Relaxed crystal structures

CuNi4Se5 (I4/mmm), relaxed in r2SCAN+rVV10:
{"group": "I4/mmm", "cell": {"a": 3.61, "c": 26.722}, "sites": [["Cu", "2a", 0, 0, 0], ["Ni", "8g", 0, 0.5, 0.1478], ["Se", "2b", 0, 0, 0.5], ["Se", "4e", 0, 0, 0.0924], ["Se", "4e", 0, 0, 0.2966]]}

CuNi4Se5 (R3m), relaxed in r2SCAN+rVV10:
{"group": "R3m", "cell": {"a": 3.65, "c": 43.076}, "sites": [["Se", "3a", 0, 0, 0], ["Se", "3a", 0, 0, 0.7277], ["Se", "3a", 0, 0, 0.1237], ["Se", "3a", 0, 0, 0.8535], ["Se", "3a", 0, 0, 0.2515], ["Ni", "3a", 0, 0, 0.3609], ["Ni", "3a", 0, 0, 0.4255], ["Ni", "3a", 0, 0, 0.4885], ["Ni", "3a", 0, 0, 0.5521], ["Cu", "3a", 0, 0, 0.9467]]}

CuNi4Se5 (Cmcm), relaxed in r2SCAN+rVV10:
{"group": "Cmcm", "cell": {"a": 18.554, "b": 6.384, "c": 5.386}, "sites": [["Cu", "4a", 0, 0, 0], ["Ni", "8e", 0.2008, 0, 0], ["Ni", "8e", 0.3991, 0, 0], ["Se", "4c", 0, 0.3409, 0.25], ["Se", "8g", 0.2005, 0.3341, 0.25], ["Se", "8g", 0.3967, 0.3291, 0.25]]}

CuNi4Se5 (R3m), relaxed in r2SCAN+rVV10:
{"group": "R3m", "cell": {"a": 9.995, "c": 16.775}, "sites": [["Cu", "9b", 0.085, -0.085, 0.095], ["Ni", "9b", 0.0854, -0.0854, 0.2966], ["Ni", "9b", 0.0847, -0.0847, 0.4937], ["Ni", "9b", 0.0846, -0.0846, 0.6925], ["Ni", "9b", 0.0845, -0.0845, 0.8931], ["Se", "9b", -0.1145, 0.1145, 0.9928], ["Se", "9b", -0.1147, 0.1147, 0.2035], ["Se", "9b", -0.1123, 0.1123, 0.3978], ["Se", "9b", -0.1129, 0.1129, 0.5974], ["Se", "9b", -0.1128, 0.1128, 0.7968]]}

Cu2Ni4Se5 (P63/mmc), relaxed in r2SCAN+rVV10:
{"group": "P6_3/mmc", "cell": {"a": 3.719, "c": 29.248}, "sites": [["Se", "2c", "1/3", "2/3", 0.25], ["Se", "4f", "1/3", "2/3", 0.8423], ["Se", "4f", "1/3", "2/3", 0.0639], ["Ni", "4e", 0, 0, 0.204], ["Ni", "4e", 0, 0, 0.1111], ["Cu", "4f", "1/3", "2/3", 0.9791]]}

CuNi4Se5 (Pmma), relaxed in r2SCAN+rVV10:
{"group": "Pmma", "cell": {"a": 28.715, "b": 3.653, "c": 6.338}, "sites": [["Cu", "4i", 0.0171, 0, 0.8128], ["Se", "4i", 0.0637, 0, 0.1603], ["Se", "4j", 0.0604, 0.5, 0.6617], ["Ni", "4i", 0.1072, 0, 0.4928], ["Ni", "4j", 0.1058, 0.5, -0.0094], ["Se", "4i", 0.1556, 0, 0.8248], ["Se", "4j", 0.1562, 0.5, 0.3265], ["Ni", "4i", 0.2031, 0, 0.4927], ["Ni", "4j", 0.2025, 0.5, -0.0083], ["Se", "2e", 0.25, 0, 0.1579], ["Se", "2f", 0.25, 0.5, 0.6603]]}

CuNi4Se5 (R3m), relaxed in r2SCAN+rVV10:
{"group": "R3m", "cell": {"a": 3.672, "c": 42.562}, "sites": [["Se", "3a", 0, 0, 0], ["Se", "3a", 0, 0, 0.3948], ["Se", "3a", 0, 0, 0.1245], ["Se", "3a", 0, 0, 0.5212], ["Se", "3a", 0, 0, 0.2521], ["Ni", "3a", 0, 0, 0.6941], ["Ni", "3a", 0, 0, 0.7594], ["Ni", "3a", 0, 0, 0.8226], ["Ni", "3a", 0, 0, 0.8863], ["Cu", "3a", 0, 0, 0.9462]]}

CuNi4Se5 (C2/m), relaxed in r2SCAN+rVV10:
{"group": "C2/m", "cell": {"a": 55.229, "b": 3.692, "c": 6.364, "beta": 92.71}, "sites": [["Cu", "4i", 0.0115, 0, 0.6719], ["Cu", "4i", 0.5115, 0, 0.1718], ["Se", "4i", 0.0338, 0, 0.3465], ["Se", "4i", 0.5338, 0, 0.8465], ["Ni", "4i", 0.0589, 0, 0.6902], ["Ni", "4i", 0.559, 0, 0.1898], ["Se", "4i", 0.0834, 0, 0.0342], ["Se", "4i", 0.5834, 0, 0.5327], ["Ni", "4i", 0.1079, 0, 0.7083], ["Ni", "4i", 0.6086, 0, 0.2122], ["Se", "4i", 0.1331, 0, 0.3856], ["Se", "4i", 0.6317, 0, 0.8882], ["Ni", "4i", 0.1563, 0, 0.7375], ["Ni", "4i", 0.6587, 0, 0.2244], ["Se", "4i", 0.1808, 0, 0.073], ["Se", "4i", 0.6799, 0, 0.5749], ["Ni", "4i", 0.204, 0, 0.748], ["Se", "4i", 0.2266, 0, 0.4129], ["Se", "4i", 0.7286, 0, 0.9075], ["Ni", "4i", 0.252, 0, 0.7372]]}

Cu2Ni4Se5 (P63/mmc), relaxed in r2SCAN+rVV10:
{"group": "P6_3/mmc", "cell": {"a": 3.739, "c": 28.906}, "sites": [["Cu", "4f", "1/3", "2/3", 0.0214], ["Se", "4f", "2/3", "1/3", 0.0636], ["Ni", "4f", "1/3", "2/3", 0.111], ["Se", "4e", 0, 0, 0.157], ["Ni", "4f", "1/3", "2/3", 0.2038], ["Se", "2d", "2/3", "1/3", 0.25]]}

CuNi4Se5 (Pmmn), relaxed in r2SCAN+rVV10:
{"group": "Pmmn", "origin": 2, "cell": {"a": 28.479, "b": 3.672, "c": 6.338}, "sites": [["Cu", "4f", 0.0196, 0.25, 0.89], ["Se", "4f", 0.0609, 0.25, 0.5677], ["Se", "4f", 0.0626, 0.75, 0.0827], ["Ni", "4f", 0.108, 0.25, 0.9018], ["Ni", "4f", 0.1051, 0.75, 0.4189], ["Se", "4f", 0.155, 0.25, 0.2439], ["Se", "4f", 0.1561, 0.75, 0.7431], ["Ni", "4f", 0.2031, 0.25, 0.9108], ["Ni", "4f", 0.2024, 0.75, 0.4093], ["Se", "2a", 0.25, 0.25, 0.5758], ["Se", "2b", 0.25, 0.75, 0.0773]]}

CuNi4Se5 (Pnma), relaxed in r2SCAN+rVV10:
{"group": "Pnma", "cell": {"a": 6.348, "b": 28.423, "c": 7.328}, "sites": [["Cu", "8d", 0.9011, 0.0193, 0.8685], ["Se", "8d", 0.5793, 0.0622, 0.3706], ["Se", "8d", 0.5712, 0.0596, 0.8805], ["Ni", "8d", 0.9118, 0.1075, 0.8738], ["Ni", "8d", 0.9093, 0.1046, 0.3755], ["Se", "8d", 0.2453, 0.1554, 0.8756], ["Se", "8d", 0.2431, 0.1549, 0.3749], ["Ni", "8d", 0.9108, 0.2028, 0.8749], ["Ni", "8d", 0.9111, 0.2023, 0.375], ["Se", "4c", 0.5776, 0.25, 0.8753], ["Se", "4c", 0.5778, 0.25, 0.3747]]}

CuNi4Se5 (P21/m), relaxed in r2SCAN+rVV10:
{"group": "P2_1/m", "cell": {"a": 6.346, "b": 3.665, "c": 28.61, "beta": 94.15}, "sites": [["Ni", "2e", 0.7532, 0.25, 0.9976], ["Se", "2e", 0.102, 0.25, 0.0454], ["Se", "2e", 0.5907, 0.75, 0.0465], ["Cu", "2e", 0.7639, 0.25, 0.0875], ["Cu", "2e", 0.1408, 0.25, 0.1263], ["Se", "2e", 0.8054, 0.25, 0.1687], ["Se", "2e", 0.317, 0.75, 0.1664], ["Ni", "2e", 0.1564, 0.25, 0.2144], ["Ni", "2e", 0.6589, 0.75, 0.2113], ["Se", "2e", 0.5067, 0.25, 0.2614], ["Se", "2e", 0.0061, 0.75, 0.2624], ["Ni", "2e", 0.1891, 0.25, 0.3096], ["Ni", "2e", 0.6873, 0.75, 0.3088], ["Se", "2e", 0.8698, 0.25, 0.3568], ["Se", "2e", 0.3707, 0.75, 0.3568], ["Ni", "2e", 0.2188, 0.25, 0.4045], ["Ni", "2e", 0.719, 0.75, 0.4043], ["Se", "2e", 0.568, 0.25, 0.4523], ["Se", "2e", 0.0678, 0.75, 0.4523], ["Ni", "2e", 0.25, 0.25, 0.5]]}

CuNi4Se5 (C2/c), relaxed in r2SCAN+rVV10:
{"group": "C2/c", "cell": {"a": 18.469, "b": 6.407, "c": 6.553, "beta": 124.51}, "sites": [["Cu", "4c", 0.25, 0.25, 0], ["Ni", "8f", 0.4503, 0.2492, -0.0008], ["Ni", "8f", 0.6505, 0.2525, 0.0073], ["Se", "4e", 0, 0.0822, 0.25], ["Se", "8f", 0.1985, 0.0864, 0.2537], ["Se", "8f", 0.4024, 0.08, 0.2537]]}

CuNi4Se5 (Pmma), relaxed in r2SCAN+rVV10:
{"group": "Pmma", "cell": {"a": 28.415, "b": 3.665, "c": 6.35}, "sites": [["Cu", "4i", 0.0192, 0, 0.6831], ["Se", "4i", 0.0622, 0, 0.3334], ["Se", "4j", 0.0598, 0.5, 0.8455], ["Ni", "4i", 0.1075, 0, 0.6688], ["Ni", "4j", 0.1045, 0.5, 0.1724], ["Se", "4i", 0.1547, 0, 0.0041], ["Se", "4j", 0.1557, 0.5, 0.5027], ["Ni", "4i", 0.2028, 0, 0.6705], ["Ni", "4j", 0.2023, 0.5, 0.1693], ["Se", "2e", 0.25, 0, 0.3359], ["Se", "2f", 0.25, 0.5, 0.8372]]}

CuNi4Se5 (Cmc21), relaxed in r2SCAN+rVV10:
{"group": "Cmc2_1", "cell": {"a": 3.388, "b": 11.549, "c": 17.058}, "sites": [["Cu", "4a", 0, 0.1972, 0], ["Ni", "4a", 0, 0.0046, 0.4463], ["Ni", "4a", 0, 0.3438, 0.7218], ["Ni", "4a", 0, 0.4656, 0.2874], ["Ni", "4a", 0, 0.4665, 0.1432], ["Se", "4a", 0, 0.1125, 0.3186], ["Se", "4a", 0, 0.1154, 0.1259], ["Se", "4a", 0, 0.1416, 0.7147], ["Se", "4a", 0, 0.3707, 0.4088], ["Se", "4a", 0, 0.3971, 0.0128]]}

NiSe (Cmc21), relaxed in r2SCAN+rVV10:
{"group": "Cmc2_1", "cell": {"a": 3.351, "b": 11.451, "c": 16.772}, "sites": [["Ni", "4a", 0, 0.1916, 0], ["Ni", "4a", 0, 0.0104, 0.4456], ["Ni", "4a", 0, 0.3433, 0.7232], ["Ni", "4a", 0, 0.4654, 0.2943], ["Ni", "4a", 0, 0.4663, 0.1459], ["Se", "4a", 0, 0.116, 0.322], ["Se", "4a", 0, 0.1151, 0.125], ["Se", "4a", 0, 0.1403, 0.7186], ["Se", "4a", 0, 0.3638, 0.4155], ["Se", "4a", 0, 0.3886, 0.0166]]}
